Relaxed surfaces of Gd3Bi2O8 (Cm)

Miller indices refer to the conventional cell with roughly a = 13.2 Å, b = 3.8 Å, c = 9.6 Å, beta = 120.0°. A slab's termination, or an adsorbate's site, needn't be the most stable one. Unless it was free, the lattice is the bulk crystal's, which may come from another functional.

A (112) slab (12 Bi, 18 Gd and 48 O atoms, net moment 0.1 μB), relaxed in r2SCAN with the first 33 atoms held:
78
Lattice="6.8137 0 0 2.6531 11.882 0 0 0 30.1012" pbc="T T F"
O 3.533 4.759 12.005
O 5.13 10.688 12.129
Gd 2.162 6.627 12.308
O 7.968 8.844 12.401
O 6.759 2.664 12.695
Bi 5.635 4.523 13.108
Gd 2.324 3.089 13.23
O 1.267 4.929 13.69
O 2.738 10.719 13.904
Gd 5.859 0.986 14.054
O 5.619 8.935 14.133
O 4.397 2.896 14.276
Bi 4.854 11.074 14.404
O 2.509 7.335 14.508
O 1.453 1.382 14.631
Gd 7.952 9.203 14.811
O 6.944 11.42 14.903
O 5.736 5.24 15.198
Bi 4.612 7.099 15.61
Gd 1.3 5.665 15.732
O 7.057 7.505 16.193
O 5.875 1.413 16.407
Gd 4.835 3.562 16.557
O 4.596 11.511 16.635
O 3.374 5.472 16.779
Bi 1.177 1.769 16.906
O 8.299 9.911 17.01
O 7.244 3.958 17.134
Gd 6.929 11.779 17.314
O 3.268 2.114 17.406
O 4.713 7.816 17.7
Bi 3.588 9.675 18.113
Gd 7.091 8.241 18.235
O 4.837 9.001 7.533
Bi 3.89 10.884 7.976
Gd 6.947 9.501 8.208
O 6.146 11.413 8.436
O 2.337 9.493 8.86
O 4.749 5.626 9.163
Gd 3.877 7.694 9.274
Bi 6.908 5.963 9.422
O 7.578 4.039 9.819
O 4.682 2.386 9.886
O 6.005 8.716 9.931
O 3.838 11.604 9.929
Gd 3.23 4.116 9.976
O 2.247 6.383 10.002
Bi 6.719 2.022 10.544
Gd 3.471 0.469 10.556
O 2.352 2.183 11.251
O 3.833 8.159 11.546
O 6.622 6.511 11.561
Gd 2.764 10.364 11.593
O 5.48 0.212 11.723
Bi 5.891 8.6 12.012
O 6.03 10.097 18.699
O 4.959 3.932 18.856
Gd 3.862 6.099 18.993
O 0.825 2.08 19.104
O 2.366 8.053 19.2
Bi 6.958 4.154 19.383
O 4.825 0.553 19.539
O 2.17 4.634 19.587
O 6.272 6.332 19.612
Gd 3.243 2.315 19.967
O 3.525 10.604 20.086
Gd 6.024 10.73 20.837
Bi 6.575 0.353 20.888
O 2.339 0.707 21.175
O 3.701 6.447 21.176
Gd 2.746 8.625 21.348
O 6.964 4.186 21.408
O 5.16 8.726 21.552
O 8.148 10.48 21.637
O 3.509 3.363 21.785
Bi 5.934 6.759 21.848
Gd 2.213 5.015 21.926
O 8.038 7.199 22.131

A (30-1) slab (20 Bi, 30 Gd and 80 O atoms), relaxed in r2SCAN with the first 52 atoms held:
130
Lattice="7.4692 0 0 -3.7346 24.8867 0 0 0 26.7527" pbc="T T F"
Gd -1.867 24.496 11.722
Gd 1.867 24.496 11.722
O 1.867 3.796 11.763
O 5.602 3.796 11.763
Bi 0 21.34 11.824
Bi 3.735 21.34 11.824
O 0 16.318 12.05
O 3.735 16.318 12.05
O -1.867 13.157 12.191
O 1.867 13.157 12.191
O 0 0.962 12.357
O 3.735 0.962 12.357
O 0 9.485 12.377
O 3.735 9.485 12.377
Bi -1.867 17.663 12.379
Bi 1.867 17.663 12.379
O -1.867 22.298 12.523
O 1.867 22.298 12.523
O 0 18.94 12.724
O 3.735 18.94 12.724
O 1.867 6.661 12.843
O 5.602 6.661 12.843
Gd 0 14.071 12.816
Gd 3.735 14.071 12.816
Gd 1.867 10.929 12.984
Gd 5.602 10.929 12.984
Gd 0 7.769 13.902
Gd 3.735 7.769 13.902
O 0 11.955 13.943
O 3.735 11.955 13.943
Bi 1.867 4.612 14.004
Bi 5.602 4.612 14.004
O -1.867 24.477 14.23
O 1.867 24.477 14.23
O 0 21.316 14.371
O 3.735 21.316 14.371
O 1.867 9.121 14.537
O 5.602 9.121 14.537
Bi 0 0.935 14.559
Bi 3.735 0.935 14.559
O -1.867 17.644 14.556
O 1.867 17.644 14.556
O 0 5.57 14.703
O 3.735 5.57 14.703
O 1.867 2.212 14.904
O 5.602 2.212 14.904
O 0 14.82 15.023
O 3.735 14.82 15.023
Gd -1.867 22.23 14.996
Gd 1.867 22.23 14.996
Gd 0 19.087 15.164
Gd 3.735 19.087 15.164
O 0.702 24.542 7.744
O 1.891 21.56 7.809
O -1.87 21.713 7.83
O 3.66 24.824 7.863
Bi 1.566 1.366 7.95
O -0.005 18.237 8.141
O 3.759 18.233 8.143
Bi 5.618 1.214 8.209
O 4.067 2.519 8.342
O -0.182 2.571 8.276
Gd 0.053 22.525 8.5
Gd 3.707 22.539 8.496
Gd 1.88 19.423 8.62
Gd -1.861 19.46 8.63
O -1.858 15.285 8.93
O 1.875 15.289 8.926
Gd 0.004 16.432 9.437
Gd 3.746 16.427 9.442
Bi -1.856 13.23 9.723
Bi 1.875 13.235 9.719
O 0.021 20.597 9.716
O 3.752 20.599 9.722
O 1.821 1.359 10.014
O 0.001 5.042 10.046
O 3.723 5.029 10.032
O 5.677 1.302 10.244
O 1.995 8.074 10.158
O 5.714 8.075 10.164
Bi -0.195 9.491 10.22
Bi 3.541 9.495 10.219
O -1.859 17.85 10.314
O 1.873 17.833 10.319
O 0.004 13.994 10.466
O 3.738 13.988 10.456
Gd 3.754 2.88 10.691
Gd 1.87 5.946 10.676
Gd 5.596 5.941 10.661
O 2.012 10.96 10.729
O 5.756 10.961 10.73
O -0.011 23.394 10.686
O 3.737 23.382 10.692
Gd -0.003 2.909 10.78
Bi 3.716 12.77 16.048
Bi 0.06 12.867 15.963
Gd -1.891 16.081 16.13
Gd 1.884 16.084 16.162
O -1.869 20.136 16.175
O 1.868 20.133 16.177
O 1.874 4.596 16.401
O 5.609 4.605 16.403
O 0.141 7.723 16.399
O 3.848 7.72 16.472
O 0.003 0.823 16.638
O 3.737 0.822 16.637
O 3.78 10.553 16.575
O 0.29 10.948 16.648
O -0.011 17.209 16.618
Bi 5.406 9.204 16.656
Bi 1.769 9.252 16.651
O -1.729 13.466 16.746
O 3.745 17.222 16.66
O 1.68 13.716 16.875
Gd 0.014 5.434 16.995
Gd 3.743 5.396 17.018
O -1.864 22.864 17.185
O 1.872 22.863 17.185
Gd 1.868 2.337 17.495
Gd 5.615 2.338 17.495
O 0.008 3.441 18.089
O 3.743 3.431 18.096
Bi -1.863 21.054 18.297
Bi 1.871 21.055 18.298
Gd 0.005 24.212 18.327
Gd 3.74 24.209 18.328
O 1.871 0.443 18.807
O 5.608 0.444 18.806
O 0.005 21.971 19.043
O 3.739 21.969 19.045

A (11-3) slab (20 Bi, 30 Gd and 80 O atoms), relaxed in r2SCAN with the first 50 atoms held:
130
Lattice="12.5893 0 0 1.0357 13.5879 0 0 0 27.4144" pbc="T T F"
O 5.538 4.53 11.648
O 6.056 11.324 11.648
O 3.631 2.32 11.695
O 4.149 9.114 11.695
Gd 6.056 2.151 11.862
Gd 6.574 8.945 11.862
Bi 9.708 6.249 12.07
Bi 10.226 13.043 12.07
O 8.272 1.633 12.393
O 10.133 3.764 12.428
O 8.79 8.427 12.393
O 10.651 10.558 12.428
O 11.834 5.986 12.618
O 12.352 12.78 12.618
O 0.496 1.426 12.724
O 1.014 8.22 12.724
Gd 12.219 3.571 12.999
Gd 12.736 10.365 12.999
Gd 2.783 0.812 13.206
Gd 3.301 7.606 13.206
O 5.154 0.615 13.445
O 5.672 7.409 13.445
O 3.722 5.159 13.555
O 4.24 11.953 13.555
Bi 6.036 5.26 13.76
Bi 6.554 12.054 13.76
O 8.308 5.345 14.017
O 8.826 12.139 14.017
O 6.401 3.135 14.064
O 6.919 9.929 14.064
Gd 8.826 2.966 14.23
Gd 9.344 9.76 14.23
Bi 11.959 0.27 14.439
Bi 12.477 7.064 14.439
O 11.042 2.449 14.761
O 12.903 4.579 14.797
O 11.56 9.243 14.761
O 13.421 11.373 14.797
O 1.497 0.007 14.987
O 2.015 6.801 14.987
O 3.266 2.241 15.093
O 3.784 9.035 15.093
Gd 2.399 4.387 15.368
Gd 2.917 11.181 15.368
Gd 5.552 1.628 15.575
Gd 6.07 8.422 15.575
O 7.924 1.43 15.814
O 8.441 8.224 15.814
O 6.492 5.974 15.924
O 7.01 12.768 15.924
O 4.473 1.322 7.816
O 4.99 8.116 7.816
O 8.173 6.365 8.04
O 8.691 13.159 8.04
Gd 6.471 1.4 8.288
Gd 6.988 8.194 8.288
Gd 10.267 5.781 8.796
Gd 10.784 12.574 8.796
O 12.484 5.911 8.853
O 13.002 12.705 8.853
Bi 0.559 3.768 8.991
Bi 1.077 10.561 8.991
O 10.99 3.646 9.296
O 11.508 10.44 9.296
O 3.456 3.797 9.443
O 3.974 10.591 9.443
Gd 3.253 1.434 9.556
O 1.025 1.711 9.635
Bi 6.718 5.203 9.578
Gd 3.771 8.228 9.556
O 1.543 8.505 9.635
Bi 7.236 11.997 9.578
O 7.229 2.838 9.833
O 7.746 9.632 9.833
O 5.714 0.498 10.233
O 6.232 7.292 10.233
O 10.138 0.556 10.341
O 10.655 7.35 10.341
O 8.684 5.08 10.396
O 9.202 11.874 10.396
Gd 9.365 2.742 10.631
Gd 9.883 9.536 10.631
Gd 0.029 0.076 10.75
Gd 0.547 6.869 10.75
O 1.11 4.4 11.124
O 2.985 6.513 11.08
O 1.628 11.194 11.124
O 3.502 13.307 11.08
Bi 3.329 4.451 11.359
Bi 3.847 11.245 11.359
Bi 8.666 6.083 16.232
Bi 9.184 12.877 16.232
O 9.008 4.018 16.439
O 9.526 10.812 16.439
O 10.813 6.073 16.577
O 11.331 12.867 16.577
Gd 11.556 3.683 16.753
Gd 12.074 10.477 16.753
Bi 2.232 1.062 16.852
Bi 2.75 7.856 16.852
O 1.367 3.294 17.118
O 3.291 5.479 17.067
O 1.885 10.088 17.118
O 3.809 12.273 17.067
O 5.819 3.209 17.293
O 6.337 10.003 17.293
O 4.393 0.855 17.535
O 4.911 7.649 17.535
O 10.498 2.036 17.862
Gd 8.28 2.36 17.924
Gd 5.372 5.43 17.877
O 11.016 8.83 17.862
Gd 8.798 9.154 17.924
Gd 5.89 12.224 17.877
O 8.195 6.792 18.091
O 8.713 13.586 18.091
O 0.52 0.112 18.236
O 1.038 6.906 18.236
Bi 11.532 6.783 18.593
Bi 12.049 13.577 18.593
O 12.19 4.663 18.679
Gd 1.835 4.775 18.674
O 12.708 11.457 18.679
Gd 2.352 11.569 18.674
Bi 5.162 2.463 19.275
Bi 5.68 9.257 19.275
O 4.06 4.307 19.409
O 4.578 11.101 19.409
O 7.11 3.03 19.643
O 7.628 9.824 19.643

A (40-3) slab (16 Bi, 24 Gd and 64 O atoms, net moment 0.1 μB), relaxed in r2SCAN with the first 38 atoms held:
104
Lattice="7.4692 0 0 1.8673 19.2843 0 0 0 27.3828" pbc="T T F"
O 3.735 1.864 11.916
O 7.469 1.864 11.916
O 3.735 4.851 11.923
O 7.469 4.851 11.923
Gd 1.867 3.376 12.163
Gd 5.602 3.376 12.163
Gd 3.735 16.785 12.433
Gd 7.469 16.785 12.433
O 1.867 18.174 12.644
O 5.602 18.174 12.644
O 1.867 15.252 12.748
O 5.602 15.252 12.748
O 1.867 7.322 13.317
O 5.602 7.322 13.317
O 1.867 10.213 13.333
O 5.602 10.213 13.333
Gd 3.735 11.32 13.332
Gd 7.469 11.32 13.332
Bi 3.735 6.073 13.755
Bi 7.469 6.073 13.755
Bi 3.735 0.831 14.032
Bi 7.469 0.831 14.032
O 1.867 2.015 14.066
O 5.602 2.015 14.066
O 1.867 4.778 14.243
O 5.602 4.778 14.243
O 3.735 13.185 14.729
O 7.469 13.185 14.729
O 3.735 16.172 14.736
O 7.469 16.172 14.736
Gd 1.867 14.698 14.976
Gd 5.602 14.698 14.976
Gd 1.867 8.823 15.246
Gd 5.602 8.823 15.246
O 3.735 10.211 15.457
O 7.469 10.211 15.457
O 3.735 7.289 15.561
O 7.469 7.289 15.561
O 3.545 3.874 7.641
O 7.823 3.939 7.677
O 3.753 6.92 7.743
O 7.415 6.91 7.719
Bi 5.269 2.639 8.008
Gd 1.845 7.869 7.96
Gd 5.592 7.951 8.065
Bi 1.841 2.684 8.283
O 0.531 1.22 8.698
O 3.595 1.433 8.686
O 5.617 9.927 9.023
O 1.833 9.69 9.14
O 1.928 12.463 9.268
O 5.677 12.797 9.273
Gd 7.466 5.343 9.523
Gd 3.723 5.413 9.589
Gd 3.835 11.423 9.585
Gd 7.494 11.398 9.56
O 5.551 3.793 9.728
O 1.843 6.724 9.815
O 5.596 6.758 9.892
O 1.915 3.858 9.957
O 3.952 15.285 10.545
O 7.261 15.359 10.514
O 7.476 18.298 10.505
Gd 0.035 0 10.589
O 3.731 18.19 10.582
Gd 5.576 19.258 10.596
Bi 1.733 14.265 10.76
Bi 5.598 14.126 10.926
Bi 1.844 8.767 11.335
O 3.711 9.907 11.324
O 7.462 9.969 11.339
Bi 5.602 8.783 11.48
O 4.187 12.603 11.537
O 7.423 12.77 11.482
O 5.109 18.829 15.933
O 7.455 2.239 16.118
O 3.75 2.304 16.134
Gd 1.858 3.377 16.105
Gd 5.608 3.412 16.137
O 1.874 18.591 16.054
Bi 3.738 17.332 16.57
Bi 3.735 12.097 16.722
Bi 7.468 12.064 16.737
O 1.851 13.142 16.733
O 5.618 13.149 16.733
Bi 7.65 17.202 16.738
O 5.361 16.099 16.915
O 2.083 16.044 16.967
O 1.856 5.204 17.499
O 5.605 5.272 17.532
O 1.867 8.235 17.488
O 5.602 8.252 17.487
Gd 3.739 7.022 17.762
Gd 7.466 7.021 17.763
Gd 3.627 0.831 17.851
Gd 7.434 0.859 17.893
O 7.395 19.007 18.103
O 3.653 18.719 18.198
O 1.839 2.366 18.296
O 5.627 2.505 18.333
Bi 1.861 4.37 19.455
Bi 5.603 4.397 19.48
O 3.699 5.567 19.572
O 7.499 5.573 19.583

A (11-2) slab (8 Bi, 12 Gd and 32 O atoms), relaxed in r2SCAN with the first 19 atoms held:
52
Lattice="6.8137 0 0 -0.0666 10.134 0 0 0 28.0819" pbc="T T F"
O 2.111 2.84 11.779
O 6.576 1.143 12.139
O 3.24 6.054 12.065
Gd 1.167 7.117 12.093
Gd 2.095 0.515 12.509
Gd 3.678 3.904 13.077
Bi 4.478 7.461 13.49
O 6.087 3.396 13.559
O 2.376 8.587 13.551
O 3.695 1.647 13.866
O 0.111 6.948 13.981
Bi 5.81 1.209 14.295
O 4.579 5.508 14.523
O 1.088 0.769 14.714
O 2.217 3.982 14.999
Gd 0.144 5.046 15.027
O 5.486 9.206 15.073
Gd 1.005 8.578 15.444
Gd 2.655 1.833 16.012
O 2.603 0.844 8.311
O 3.043 4.515 8.828
Bi 1.055 5.162 8.878
O 4.593 8.059 9.136
Gd 2.602 9.116 9.265
O 0.684 2.989 9.505
Gd 3.035 2.398 9.64
O 2.055 6.864 9.674
Gd 4.2 6.07 10.077
Bi 5.716 9.545 10.361
O 3.75 0.275 10.854
O 4.756 3.565 10.97
O 0.204 5.25 10.978
O 1.165 9.135 11.019
Bi 6.766 3.178 11.451
O 5.59 7.835 11.621
Bi 3.592 5.382 16.473
O 1.28 6.472 16.507
O 4.935 1.359 16.594
O 2.684 9.619 16.682
O 5.66 4.391 16.817
Bi 4.788 9.321 17.129
O 4.735 7.212 17.337
O 0.025 8.982 17.561
O 3.248 3.238 18.074
Gd 5.568 2.739 18.181
Gd 0.055 6.566 18.314
O 0.859 1.597 18.746
Gd 1.828 9.549 18.851
O 4.123 10.01 18.953
O 0.302 4.346 19.151
O 1.373 7.634 19.554
Bi 1.884 3.152 19.672

A (311) slab (20 Bi, 30 Gd and 80 O atoms), relaxed in r2SCAN with the first 52 atoms held:
130
Lattice="8.6209 0 0 -2.5761 20.4665 0 0 0 26.7318" pbc="T T F"
Gd 5.125 9.173 11.338
Gd 3.837 19.407 11.338
O 3.481 7.786 11.629
O 2.193 18.019 11.629
O -0.083 4.687 11.685
O -1.371 14.92 11.685
Bi 7.124 2.905 11.933
Bi 5.836 13.138 11.933
O 5.725 1.061 12.152
O 4.437 11.295 12.152
O 0.819 8.379 12.283
O -0.469 18.612 12.283
Bi -0.879 6.979 12.509
Bi -2.167 17.213 12.509
O 3.026 1.987 13.008
O 6.764 9.066 12.991
O 1.738 12.22 13.008
O 5.476 19.299 12.991
Gd 1.395 0.238 13.051
O 0.156 2.169 13.145
Gd 1.761 4.003 13.137
O 3.654 5.373 13.095
Gd 0.107 10.471 13.051
O -1.132 12.403 13.145
Gd 0.473 14.236 13.137
O 2.366 15.606 13.095
Gd 2.698 7.505 13.634
Gd 1.41 17.738 13.634
O 1.054 6.118 13.926
O -0.234 16.351 13.926
O 6.112 3.019 13.982
O 4.824 13.252 13.982
Bi 4.698 1.236 14.229
Bi 3.41 11.47 14.229
O 2.01 9.626 14.448
O 0.722 19.86 14.448
O 7.013 6.711 14.58
O 5.725 16.944 14.58
Bi 5.315 5.311 14.806
Bi 4.027 15.544 14.806
O 0.599 0.318 15.305
O 4.337 7.398 15.288
Gd 6.301 8.803 15.348
O -0.689 10.552 15.305
O 3.049 17.631 15.288
Gd 5.013 19.036 15.348
O 6.35 0.501 15.442
Gd 7.956 2.334 15.433
O 1.227 3.705 15.392
O 5.062 10.734 15.442
Gd 6.667 12.568 15.433
O -0.061 13.938 15.392
O 7.2 1.6 7.658
O 5.912 11.833 7.658
Bi 5.491 0.359 7.978
Bi 4.203 10.593 7.978
O 4.516 2.158 8.579
O 3.229 12.391 8.579
Gd 6.217 3.641 8.672
O 7.796 5.294 8.68
O 5.04 5.559 8.704
Gd 4.929 13.875 8.672
O 6.508 15.527 8.68
O 3.752 15.792 8.704
Gd 6.63 7.133 8.787
O -0.234 8.697 8.779
Gd 5.342 17.366 8.787
O -1.522 18.931 8.779
Gd 0.208 0.544 8.986
Gd -1.08 10.777 8.986
O 5.805 9.435 9.166
O 4.517 19.669 9.166
Bi 0.963 4.476 9.621
Bi -0.325 14.709 9.621
O 1.902 6.288 9.924
O 3.326 10.038 9.92
O 0.614 16.521 9.924
O 2.038 20.271 9.92
O 7.739 2.235 10.123
O 6.451 12.468 10.123
Bi 1.536 8.566 10.162
Bi 0.248 18.799 10.162
O 1.817 0.565 10.692
O 0.529 10.798 10.692
Gd 3.795 1.859 10.777
Gd 4.058 5.678 10.792
Gd 2.507 12.092 10.777
Gd 2.77 15.912 10.792
O 5.523 3.733 10.902
O 6.08 7.114 10.88
O 4.235 13.966 10.902
O 4.792 17.347 10.88
O 2.654 3.806 10.954
O 1.366 14.039 10.954
Gd 0.261 5.825 15.946
Gd -1.027 16.058 15.946
O 7.169 4.475 16.17
O 5.881 14.708 16.171
O 3.519 1.493 16.257
O 2.231 11.726 16.257
Bi 0.987 9.918 16.53
Bi -0.3 20.151 16.529
O 4.326 4.726 16.733
O -0.398 8.036 16.677
O 3.038 14.959 16.733
O -1.686 18.269 16.677
Bi 2.668 3.532 17.342
Bi 1.379 13.766 17.342
Gd 3.845 7.089 17.449
O 2.694 9.068 17.375
Gd 2.558 17.322 17.449
O 1.406 19.301 17.375
O 1.985 5.796 17.463
O 0.697 16.03 17.463
Gd 5.464 0.795 17.62
O 7.12 2.18 17.552
Gd 4.176 11.028 17.62
O 5.832 12.414 17.552
O 5.554 9.077 17.653
O 4.266 19.31 17.653
Gd 6.124 4.123 18.08
Gd 4.835 14.357 18.08
O 1.261 0.024 18.227
O -0.027 10.257 18.227
O 5.976 6.454 18.351
O 4.688 16.687 18.351
O 4.529 2.691 18.533
O 3.241 12.924 18.533
Bi 7.239 8.302 18.599
Bi 5.951 18.536 18.599

A (11-4) slab (12 Bi, 18 Gd and 48 O atoms), relaxed in r2SCAN with the first 26 atoms held:
78
Lattice="6.8137 0 0 1.9803 15.4354 0 0 0 25.5264" pbc="T T F"
Bi 0.802 3.122 11.543
O 7.789 10.005 11.607
O 7.334 14.766 11.616
O 2.833 7.165 11.745
Gd 7.772 12.393 11.736
O 0.903 0.922 11.756
O 3.248 2.461 11.803
Gd 5.166 6.443 11.848
Bi 3.091 9.437 11.837
Gd 3.281 0.304 12.046
O 5.513 4.14 12.028
O 3.367 11.74 11.987
O 5.181 8.871 12.057
Bi 6.592 0.09 13.469
O 6.765 6.974 13.533
O 6.311 11.735 13.543
O 1.809 4.134 13.671
Gd 6.749 9.362 13.662
O 1.859 13.327 13.683
O 4.204 14.865 13.729
Gd 4.142 3.412 13.775
Bi 2.067 6.406 13.763
O 2.344 8.709 13.914
O 4.49 1.108 13.954
O 4.158 5.84 13.983
Gd 4.237 12.708 13.973
Bi 3.253 9.556 7.724
Bi 2.998 0.006 7.905
O 0.898 0.783 7.896
O 7.227 5.241 7.896
O 2.937 7.49 7.995
O 5.329 8.784 7.952
O 4.772 12.46 7.959
Gd 1.085 2.986 8.168
Gd 5.407 6.616 8.217
Gd 7.064 12.43 8.266
O 3.3 2.031 8.457
O 7.935 10.378 8.466
O 6.983 14.649 8.495
Bi 1.826 6.252 9.436
Gd 6.7 0.001 9.72
O 6.391 2.429 9.721
O 4.29 5.561 9.745
O 3.847 10.257 9.704
O 2.019 13 9.703
O 1.993 4 9.886
Gd 6.311 9.512 9.886
Bi 4.047 12.432 9.885
O 6.546 7.236 10.033
O 4.296 14.624 9.962
Gd 4.284 3.367 10.095
O 6.1 11.951 10.277
Bi 7.58 12.453 15.432
O 0.883 1.315 15.514
O 5.814 3.979 15.461
O 5.278 8.643 15.615
O 3.014 11.835 15.616
Gd 3.197 0.394 15.691
O 1.365 6.168 15.705
O 3.272 2.708 15.846
Bi 1.199 3.52 15.846
Gd 5.661 6.336 15.765
O 7.594 10.174 15.796
O 5.344 13.508 15.871
Gd 3.174 9.616 16.024
O 1.83 13.923 17.026
O 4.925 0.898 17.129
Bi 0.12 0.549 17.34
Gd 4.793 3.316 17.284
O 3.968 5.373 17.289
Bi 6.374 9.315 17.402
Gd 3.949 12.881 17.361
O 4.684 10.786 17.493
O 6.629 7.041 17.675
O 2.495 8.482 17.669
Gd 2.032 6.511 17.764
O 4.007 15.314 17.769
O 6.944 2.557 17.959
